Relaxed structures from a DFT study of randomly placed Ir atoms on Al sites in IrAl (Pm-3m); 2.8 per 100 lattice sites, or 6% of the Al sites

They can include metastable forms, forms that only their symmetry keeps from distorting, and reference structures, such as a clean host or a free molecule. Many lattices were held, and may come from another functional. Learned potentials proposed many of the starting structures, and made any amorphous part.

A periodic cell (100 Al and 112 Ir atoms), relaxed in PBEsol with the lattice free:
212
Lattice="-0.006 -11.8514 5.9079 3.0867 -5.9254 -11.8179 15.4308 2.9684 2.9511" pbc="T T T"
Al 4.624 -7.441 -10.283
Al 10.782 -4.413 -10.273
Ir 6.123 -5.948 -8.865
Ir 9.022 -5.934 -8.85
Ir 12.562 -5.895 -8.86
Ir 3.052 -8.878 -8.845
Ir 6.19 -8.924 -8.811
Ir 3.023 -5.92 -8.832
Ir 10.776 -4.436 -7.577
Al 10.823 -7.254 -7.463
Al 4.577 -13.332 -7.392
Al 4.512 -10.375 -7.421
Al 13.945 -7.405 -7.399
Al 7.691 -4.368 -7.415
Al 13.995 -4.423 -7.375
Al 17.015 -4.442 -7.386
Al 4.653 -4.533 -7.323
Al 7.748 -10.388 -7.185
Al 7.673 -7.535 -7.222
Ir 4.665 -7.32 -7.183
Ir 12.468 -8.878 -5.952
Ir 9.208 -2.921 -5.953
Ir 3.046 -14.833 -5.906
Ir 6.042 -14.803 -5.898
Ir 2.959 -11.886 -5.912
Ir 5.937 -11.864 -5.863
Ir 9.49 -11.868 -5.888
Ir 12.461 -11.895 -5.942
Ir 2.909 -8.894 -5.894
Ir 9.573 -8.908 -5.891
Ir 15.464 -8.887 -5.928
Ir 2.887 -5.922 -5.901
Ir 9.278 -5.896 -5.904
Ir 12.45 -5.889 -5.942
Ir 15.46 -5.918 -5.904
Ir 6.413 -5.776 -5.896
Ir 3.249 -2.982 -5.876
Ir 12.415 -2.965 -5.946
Ir 6.225 -2.867 -5.924
Ir 15.457 -2.938 -5.895
Ir 5.898 -9.11 -5.833
Al 4.645 -7.326 -4.562
Al 10.873 -13.467 -4.451
Al 11.001 -10.409 -4.457
Al 13.926 -10.377 -4.453
Ir 7.684 -7.691 -4.532
Al 10.915 -7.347 -4.485
Al 4.764 -4.464 -4.487
Al 10.803 -4.417 -4.534
Al 10.772 -1.48 -4.497
Al 4.588 -16.319 -4.401
Al 7.565 -16.289 -4.438
Al 4.513 -13.355 -4.41
Al 13.986 -13.315 -4.441
Al 7.653 -13.14 -4.442
Al 4.373 -10.414 -4.397
Al 16.961 -10.378 -4.448
Ir 7.762 -10.326 -4.45
Al 13.914 -7.394 -4.44
Al 16.935 -7.401 -4.43
Al 7.786 -4.392 -4.389
Al 13.897 -4.422 -4.427
Al 16.919 -4.424 -4.416
Al 13.842 -1.491 -4.443
Ir 1.555 -4.34 -4.292
Al 16.928 -1.417 -4.32
Ir 6.062 -14.777 -2.963
Ir 9.042 -14.789 -3.008
Ir 12.574 -14.827 -2.973
Ir 15.541 -14.799 -2.954
Ir 9.484 -11.858 -3.011
Ir 12.454 -11.888 -2.96
Ir 15.474 -11.852 -2.956
Ir 5.954 -11.812 -2.983
Ir 5.903 -8.949 -3.019
Ir 9.54 -8.908 -3.039
Ir 12.452 -8.883 -2.953
Ir 15.423 -8.891 -2.955
Ir 3.286 -5.898 -2.98
Ir 6.264 -5.936 -2.973
Ir 9.314 -5.945 -2.995
Ir 12.353 -5.908 -2.963
Ir 3.369 -2.987 -2.971
Ir 12.273 -2.965 -2.976
Ir 9.275 -2.93 -2.962
Ir 3.044 -14.832 -2.907
Ir 2.954 -11.885 -2.904
Ir 2.965 -8.86 -2.931
Ir 15.382 -5.909 -2.936
Ir 6.285 -2.91 -2.922
Ir 15.308 -2.929 -2.923
Al 7.73 -10.342 -1.688
Al 1.561 -4.416 -1.655
Al 10.817 -13.469 -1.566
Al 7.676 -13.215 -1.568
Al 7.731 -7.52 -1.64
Al 4.611 -13.308 -1.452
Al 13.946 -13.331 -1.476
Al 16.999 -13.331 -1.454
Al 1.504 -10.362 -1.458
Al 10.866 -10.389 -1.484
Al 13.908 -10.383 -1.483
Al 4.639 -7.408 -1.475
Al 10.826 -7.41 -1.483
Al 13.889 -7.396 -1.474
Al 1.53 -7.314 -1.528
Al 4.741 -4.451 -1.453
Al 7.743 -4.455 -1.487
Al 10.751 -4.456 -1.496
Al 13.824 -4.438 -1.483
Al 1.562 -1.573 -1.545
Al 10.76 -1.471 -1.473
Al 13.756 -1.489 -1.493
Al 4.532 -10.363 -1.436
Al 16.942 -10.389 -1.449
Al 16.901 -7.397 -1.448
Al 16.91 -4.322 -1.399
Al 4.659 -1.466 -1.448
Al 7.719 -1.37 -1.443
Ir 9.25 -11.82 -0.053
Ir 3.04 -11.864 0.029
Ir 12.346 -11.864 -0.031
Ir 15.42 -11.852 0.015
Ir 6.185 -11.777 -0.02
Ir 3.034 -8.863 0.001
Ir 6.177 -8.881 -0.027
Ir 9.253 -8.896 -0.042
Ir 12.371 -8.89 -0.011
Ir 15.402 -8.896 0.016
Ir 9.238 -5.952 -0.015
Ir 3.098 -5.905 -0.015
Ir 6.217 -5.943 0.008
Ir 12.324 -5.931 -0.004
Ir 15.384 -5.905 0.007
Ir 3.102 -2.993 -0.011
Ir 9.214 -2.953 0.006
Ir 12.244 -2.986 0.001
Ir 6.209 -2.95 0.035
Ir 15.228 -2.934 -0.014
Ir 0.036 -0.023 -0.001
Ir 3.027 -0.037 -0.006
Ir 6.086 0.039 0.034
Ir 9.293 0.042 0.031
Ir 12.286 -0.002 0.002
Ir 15.185 -0.005 -0.008
Al 10.803 -10.37 1.42
Al 10.804 -7.413 1.436
Al 1.541 -13.522 1.527
Al 4.704 -13.284 1.47
Al 7.722 -13.262 1.469
Al 1.53 -10.387 1.484
Al 13.864 -10.38 1.467
Al 4.582 -10.348 1.456
Al 7.705 -10.302 1.542
Al 7.699 -7.463 1.514
Al 1.539 -7.37 1.466
Al 4.606 -7.38 1.466
Al 13.901 -7.404 1.477
Al 4.659 -4.453 1.512
Al 7.707 -4.452 1.507
Al 10.752 -4.461 1.467
Al 1.553 -4.43 1.469
Al 13.861 -4.44 1.476
Al 4.585 -1.533 1.491
Al 10.797 -1.497 1.464
Al 13.834 -1.49 1.49
Al 7.693 -1.392 1.538
Al 10.919 1.488 1.477
Al 13.91 1.494 1.492
Al 16.943 -10.434 1.566
Ir 3.06 -11.876 2.94
Ir 9.28 -11.813 2.948
Ir 12.273 -11.849 2.915
Ir 3.001 -8.867 2.942
Ir 9.422 -8.895 2.943
Ir 12.393 -8.872 2.924
Ir 9.275 -5.957 2.944
Ir 12.359 -5.92 2.935
Ir 15.432 -5.905 2.945
Ir 9.266 -2.951 2.946
Ir 12.342 -2.973 2.946
Ir 15.438 -2.943 2.93
Ir 15.464 -0.012 2.937
Ir 15.25 -11.867 2.974
Ir 6.126 -11.795 2.966
Ir 5.959 -8.879 2.974
Ir 15.433 -8.904 2.965
Ir 3.061 -5.911 2.975
Ir 6.167 -5.939 2.989
Ir 6.173 -2.968 2.996
Ir 12.427 -0.01 2.958
Al 1.528 -10.389 4.421
Al 4.516 -10.37 4.444
Al 10.842 -10.378 4.419
Al 13.833 -10.356 4.413
Al 10.872 -7.41 4.412
Al 13.921 -7.406 4.409
Al 7.793 -4.475 4.392
Al 10.823 -4.457 4.408
Al 13.903 -4.433 4.399
Al 13.917 -1.471 4.424
Ir 7.686 -10.211 4.492
Al 7.719 -7.573 4.452
Al 4.556 -7.329 4.514
Ir 5.936 -8.896 5.945
Ir 9.471 -8.908 5.923
Ir 12.432 -8.87 5.902
Ir 15.45 -8.91 5.892
Ir 12.4 -5.918 5.887
Ir 15.42 -5.919 5.893
Ir 15.4 -2.963 5.889
Al 13.939 -7.416 7.372

A periodic cell (100 Al and 112 Ir atoms), relaxed in PBEsol with the lattice free:
212
Lattice="-2.9505 12.4542 5.8872 2.9483 -6.2314 11.782 14.7292 3.1083 -0.0008" pbc="T T T"
Al 1.476 1.661 1.45
Al 10.248 4.662 1.388
Al 13.214 4.815 1.431
Al 4.401 1.493 1.496
Al 7.385 1.462 1.521
Al 10.43 1.534 1.548
Ir 5.901 2.987 2.91
Ir 8.875 2.99 2.922
Ir 0.001 3.24 2.9
Ir 2.983 3.152 2.905
Ir 11.829 3.287 2.934
Ir 14.701 3.452 2.948
Ir 5.911 5.947 2.898
Ir 8.766 5.981 2.903
Ir 0.012 6.168 2.919
Ir 3.011 6.184 2.926
Ir 11.712 6.317 2.902
Ir 5.885 -0.075 2.986
Ir 2.904 0.112 2.958
Al 1.273 -1.584 4.276
Ir 13.361 1.531 4.326
Ir 7.302 7.761 4.255
Al 10.105 7.763 4.325
Al 4.338 -1.595 4.401
Al 4.433 1.518 4.421
Al 7.397 1.492 4.425
Al 10.486 1.526 4.394
Al 1.498 1.662 4.41
Al 7.365 4.508 4.375
Al 4.443 4.582 4.377
Al 10.299 4.648 4.368
Al 1.52 4.668 4.377
Al 13.229 4.831 4.399
Al -1.391 7.74 4.425
Ir 1.473 7.781 4.441
Al 4.552 7.775 4.367
Al 13.218 7.774 4.377
Al 10.328 10.913 4.43
Al 7.395 11.02 4.468
Ir 11.832 3.235 5.833
Ir 14.712 3.306 5.841
Ir 5.904 6.07 5.837
Ir 8.786 6.101 5.825
Ir 11.746 9.24 5.838
Ir 11.802 -0.163 5.891
Ir 14.695 -0.234 5.872
Ir 5.903 -0.05 5.917
Ir 2.925 -0.019 5.87
Ir 8.862 -0.043 5.925
Ir 5.897 3.032 5.888
Ir 2.974 3.098 5.892
Ir 8.872 3.053 5.862
Ir 0.016 3.169 5.895
Ir 0.013 6.09 5.874
Ir 2.997 6.153 5.855
Ir 11.734 6.268 5.854
Ir -0.038 9.387 5.924
Ir 2.96 9.405 5.892
Ir 5.906 9.448 5.874
Ir 8.794 9.387 5.851
Ir 11.814 12.24 5.927
Ir -0.076 12.441 5.939
Ir 2.923 12.359 5.95
Ir 5.927 12.438 5.954
Ir 8.901 12.479 5.962
Al 13.286 1.551 7.185
Al 7.324 7.748 7.223
Al 1.405 -1.564 7.266
Al 7.387 1.572 7.336
Al 10.396 1.589 7.281
Al 7.36 4.643 7.332
Al 10.31 4.69 7.315
Al 13.263 4.733 7.333
Al 10.242 7.744 7.296
Al 13.24 7.742 7.348
Al 1.483 7.751 7.267
Al 4.439 7.78 7.29
Al 13.287 10.735 7.326
Al 10.29 10.755 7.35
Al 4.44 -1.562 7.386
Al 4.421 1.519 7.353
Al 1.493 1.558 7.35
Al 1.514 4.655 7.359
Al 4.428 4.658 7.361
Al 1.352 10.872 7.439
Al 4.42 10.875 7.412
Al 7.372 10.869 7.388
Al 7.429 -1.548 7.541
Ir -1.671 10.875 7.515
Al 10.265 -1.562 7.553
Al 10.455 13.994 7.556
Ir 2.936 -3.078 8.818
Ir 2.961 0 8.822
Ir 14.705 0.026 8.824
Ir 0.018 3.104 8.84
Ir 2.954 3.11 8.831
Ir 14.739 3.138 8.799
Ir 5.877 3.168 8.821
Ir 8.85 3.221 8.797
Ir 11.817 3.204 8.786
Ir 0.028 6.135 8.841
Ir 2.952 6.234 8.821
Ir 5.883 6.242 8.811
Ir 8.817 6.227 8.805
Ir 11.778 6.222 8.821
Ir -0.034 9.152 8.817
Ir 8.79 9.217 8.816
Ir 11.77 9.18 8.828
Ir 2.926 9.316 8.84
Ir 5.874 9.301 8.838
Ir 11.771 12.07 8.849
Ir 5.907 -3.214 8.866
Ir 5.933 0.127 8.877
Ir 11.779 0.15 8.858
Ir 8.88 0.291 8.893
Ir 8.869 12.221 8.886
Ir 5.914 12.396 8.878
Al 4.379 -4.663 10.3
Al 1.469 -1.516 10.271
Al 4.546 -1.519 10.3
Ir 7.559 -1.526 10.336
Al 13.129 -1.536 10.338
Al 16.157 -1.5 10.308
Al 1.484 1.546 10.301
Al 4.416 1.596 10.316
Al 13.259 1.642 10.278
Al 7.364 1.732 10.318
Al 10.362 1.759 10.305
Al 1.493 4.651 10.311
Al 4.41 4.686 10.297
Al 7.36 4.698 10.294
Al 10.314 4.712 10.289
Al 13.265 4.688 10.296
Al 13.271 7.749 10.313
Al 1.47 7.768 10.313
Al 4.398 7.793 10.305
Al 7.33 7.769 10.304
Al 10.287 7.752 10.31
Al 10.274 10.711 10.346
Al 13.271 10.762 10.333
Al 4.417 10.86 10.348
Ir 10.164 -1.55 10.355
Al 7.343 10.817 10.352
Ir 8.837 -3.413 11.734
Ir 5.922 -3.213 11.726
Ir 2.946 -3.003 11.732
Ir 11.748 0.201 11.742
Ir 8.872 0.328 11.732
Ir 2.924 -6.05 11.814
Ir 11.776 -3.285 11.767
Ir 14.737 -3.08 11.806
Ir 2.972 0.035 11.766
Ir 14.685 0.08 11.751
Ir 5.94 0.179 11.76
Ir 2.943 3.114 11.785
Ir 5.876 3.191 11.798
Ir 11.8 3.234 11.801
Ir 14.732 3.152 11.77
Ir 8.853 3.256 11.811
Ir 0.012 6.187 11.802
Ir 2.929 6.216 11.776
Ir 5.867 6.23 11.765
Ir 8.826 6.25 11.769
Ir 14.742 6.219 11.788
Ir 11.794 6.25 11.783
Ir 11.789 9.237 11.821
Ir -0.037 9.322 11.761
Ir 2.931 9.338 11.801
Ir 5.868 9.32 11.824
Ir 8.802 9.258 11.823
Al 7.436 -1.574 13.037
Al 10.277 -1.627 13.041
Al 4.511 -1.522 13.172
Al 16.178 1.593 13.214
Al 7.354 4.716 13.245
Al 10.327 4.777 13.25
Al 4.378 7.736 13.249
Al 1.497 1.554 13.276
Al 4.451 1.576 13.342
Al 13.162 1.607 13.293
Al 1.452 4.659 13.274
Al 4.392 4.664 13.262
Al 13.285 4.721 13.267
Al 7.343 7.74 13.256
Al 1.443 7.794 13.259
Al 10.312 7.789 13.291
Al 13.275 7.782 13.298
Al 10.253 10.849 13.337
Al 13.243 10.881 13.282
Al 7.438 1.629 13.35
Al 10.301 1.607 13.428
Ir 14.713 3.125 14.713
Ir 2.932 3.177 14.746
Ir 11.757 3.343 14.745
Ir 5.866 6.15 14.716
Ir -0.025 6.231 14.748
Ir 2.887 6.173 14.728
Ir 8.852 6.27 14.728
Ir 5.914 3.182 14.763
Ir 8.861 3.369 14.759
Ir 14.749 6.225 14.754
Ir 11.827 6.311 14.758
Ir 5.871 9.071 14.795
Ir 8.807 9.229 14.786
Ir 11.772 9.347 14.771
Al 4.372 4.665 16.243
Al 7.365 4.723 16.235
Al 4.36 7.621 16.209
Al 7.379 7.631 16.224
Al 1.381 4.675 16.338
Al 10.369 7.765 16.254
Al 13.31 7.797 16.315

A periodic cell (100 Al and 112 Ir atoms), relaxed in PBEsol with the lattice free:
212
Lattice="0.0052 -5.9019 11.8099 -9.2965 8.8569 5.9031 -12.3959 -8.8531 -2.9579" pbc="T T T"
Al -14.011 -7.353 -1.44
Al -10.996 -7.348 -1.444
Ir -5.987 -2.998 -0.056
Ir -12.452 -8.831 0.044
Ir -15.561 -5.891 0.027
Ir -9.469 -5.857 -0.047
Ir -9.457 -3.001 -0.047
Ir -0.102 0.015 0.027
Ir -12.548 -5.902 0.057
Al -7.716 -4.434 1.263
Al -7.734 -1.576 1.35
Al -10.825 -7.333 1.475
Al -17.087 -4.39 1.485
Al -14.013 -4.436 1.543
Al -10.901 -4.436 1.509
Al -4.556 -4.44 1.479
Al -13.939 -1.476 1.498
Al -10.843 -1.529 1.479
Al -4.615 -1.487 1.47
Al -1.549 -1.446 1.537
Al -4.659 1.47 1.467
Al -13.994 -7.411 1.611
Ir -9.167 -8.816 2.924
Ir -9.208 -5.874 2.913
Ir -6.137 -5.907 2.92
Ir -9.255 -2.983 2.924
Ir -6.157 -2.981 2.899
Ir -18.643 -2.901 2.948
Ir -9.258 -0.059 2.924
Ir -15.301 0.04 2.942
Ir -6.216 -0.023 2.908
Ir -18.814 0.068 2.944
Ir -9.243 2.926 2.932
Ir -6.226 2.951 2.944
Ir -12.362 -11.745 2.972
Ir -12.155 -8.825 2.98
Ir -15.593 -5.904 2.978
Ir -12.403 -5.916 3.001
Ir -12.422 -2.981 2.983
Ir -15.557 -2.929 2.953
Ir -3.061 -2.936 2.975
Ir -12.276 -0.06 2.967
Ir -3.135 0.008 2.978
Al -17.035 1.688 4.284
Al -10.741 -10.321 4.417
Ir -13.978 -10.034 4.431
Al -10.675 -7.322 4.399
Al -7.668 -4.48 4.391
Al -4.607 -4.45 4.414
Al -17.14 -4.375 4.397
Al -13.973 -1.491 4.424
Al -7.709 -1.527 4.369
Al -4.695 -1.492 4.401
Al -17.072 -1.349 4.364
Al -13.797 1.445 4.443
Al -10.774 1.402 4.434
Al -7.774 1.451 4.397
Al -4.724 1.499 4.405
Al -10.763 4.412 4.428
Al -7.76 4.449 4.42
Al -13.984 -7.447 4.534
Al -7.682 -7.399 4.48
Al -14.014 -4.52 4.466
Al -10.787 -4.379 4.464
Al -20.184 -1.421 4.451
Al -13.715 4.408 4.456
Al -10.813 -1.611 4.556
Al -1.563 -1.36 4.605
Ir -12.113 -8.787 5.845
Ir -12.443 -11.752 5.873
Ir -15.859 -8.807 5.873
Ir -6.092 -5.966 5.909
Ir -15.804 -5.898 5.892
Ir -12.169 -5.895 5.906
Ir -9.19 -5.916 5.919
Ir -12.646 -2.97 5.912
Ir -9.024 -2.994 5.913
Ir -6.128 -3.008 5.873
Ir -18.641 -2.895 5.894
Ir -15.623 -2.943 5.867
Ir -3.128 -2.916 5.917
Ir -9.244 -0.051 5.905
Ir -15.504 0.049 5.855
Ir -12.382 -0.049 5.919
Ir -6.291 0.01 5.859
Ir -3.384 0.02 5.92
Ir -18.595 0.07 5.864
Ir -12.249 2.923 5.926
Ir -9.277 2.946 5.905
Ir -15.282 2.979 5.856
Ir -6.283 2.986 5.886
Ir -12.263 5.91 5.931
Ir -9.287 5.922 5.918
Ir -9.217 -8.882 5.953
Ir -13.99 -7.359 7.117
Al -14.003 -10.106 7.191
Al -4.501 -7.411 7.337
Al -14.057 -4.583 7.287
Al -14.068 -1.468 7.345
Al -17.043 -1.435 7.348
Al -17.011 1.565 7.271
Al -10.948 -10.323 7.375
Al -10.822 -7.353 7.387
Al -17.177 -7.343 7.425
Al -7.631 -4.615 7.447
Al -17.124 -4.39 7.392
Al -4.581 -4.441 7.372
Al -10.827 -4.297 7.368
Al -1.55 -4.339 7.37
Ir -10.829 -1.733 7.378
Al -7.666 -1.499 7.37
Al -4.749 -1.511 7.37
Al -20.089 -1.413 7.374
Al -10.808 1.387 7.384
Al -13.908 1.462 7.361
Al -7.789 1.479 7.378
Al -4.836 1.519 7.353
Al -10.803 4.435 7.41
Al -7.787 4.476 7.391
Ir -7.7 -7.477 7.623
Ir -12.509 -8.815 8.844
Ir -12.446 -5.899 8.825
Ir -9.453 -5.924 8.842
Ir -12.664 -2.972 8.785
Ir -9.024 -2.992 8.829
Ir -3.137 -2.91 8.847
Ir -15.491 0.016 8.843
Ir -12.424 -0.031 8.819
Ir -9.254 -0.037 8.84
Ir -12.576 -11.765 8.852
Ir -9.622 -11.775 8.884
Ir -9.582 -8.893 8.896
Ir -5.828 -8.903 8.861
Ir -15.603 -8.817 8.856
Ir -5.922 -5.962 8.851
Ir -18.657 -5.869 8.883
Ir -15.61 -5.908 8.855
Ir -2.988 -5.887 8.855
Ir -15.594 -2.965 8.868
Ir -6.129 -3.005 8.877
Ir -18.586 -2.928 8.864
Ir -6.308 0.012 8.872
Ir -12.341 2.945 8.858
Ir -9.318 2.965 8.865
Ir -6.335 3.002 8.858
Ir -9.306 5.949 8.886
Al -10.823 -1.597 10.137
Ir -7.709 -10.348 10.191
Al -7.711 -7.589 10.207
Al -10.85 -4.394 10.245
Al -14.041 -10.281 10.333
Al -10.943 -7.379 10.338
Al -4.492 -7.394 10.345
Al -14.008 -7.35 10.293
Al -7.69 -4.573 10.284
Al -20.169 -4.377 10.347
Al -13.976 -4.449 10.316
Al -4.594 -4.429 10.346
Al -1.582 -4.364 10.318
Al -13.956 -1.486 10.315
Al -7.712 -1.506 10.346
Al -13.905 1.444 10.314
Al -10.815 1.442 10.294
Al -7.783 1.492 10.346
Al -11.059 -10.33 10.38
Al -17.081 -7.319 10.393
Al -17.009 -1.496 10.412
Al -4.708 -1.478 10.356
Al -10.829 4.479 10.358
Al -7.775 4.483 10.356
Al -17.054 -4.38 10.46
Ir -15.557 -8.819 11.838
Ir -12.518 -8.849 11.844
Ir -9.277 -5.964 11.757
Ir -6.151 -5.954 11.775
Ir -12.371 -5.912 11.795
Ir -3.074 -5.893 11.828
Ir -18.674 -5.841 11.849
Ir -12.291 -2.966 11.753
Ir -9.241 -2.991 11.769
Ir -6.197 -2.978 11.816
Ir -3.145 -2.923 11.815
Ir -15.391 -0.032 11.839
Ir -12.285 -0.029 11.758
Ir -9.274 -0.015 11.79
Ir -6.246 0.009 11.839
Ir -12.326 2.952 11.789
Ir -9.304 2.975 11.809
Ir -15.45 -5.859 11.852
Ir -15.348 -2.953 11.861
Ir -18.692 -2.947 11.86
Al -10.771 -4.485 13.239
Al -7.743 -4.492 13.235
Al -13.759 -1.492 13.248
Al -10.76 -1.514 13.232
Al -20.281 -4.385 13.277
Al -13.793 -4.447 13.27
Al -7.74 -1.486 13.279
Al -4.673 -1.456 13.305
Al -10.795 1.482 13.256
Al -7.759 1.503 13.299
Al -17.067 -7.207 13.35
Ir -17.032 -4.295 13.48
Al -17.007 -1.516 13.501
Ir -12.199 -2.986 14.749
Ir -12.21 -0.011 14.744
Ir -15.121 -2.941 14.774
Ir -9.255 0.004 14.752
Ir -6.218 0.032 14.783
Ir -9.322 2.974 14.753
Al -10.804 1.494 16.238
Al -7.789 1.513 16.245
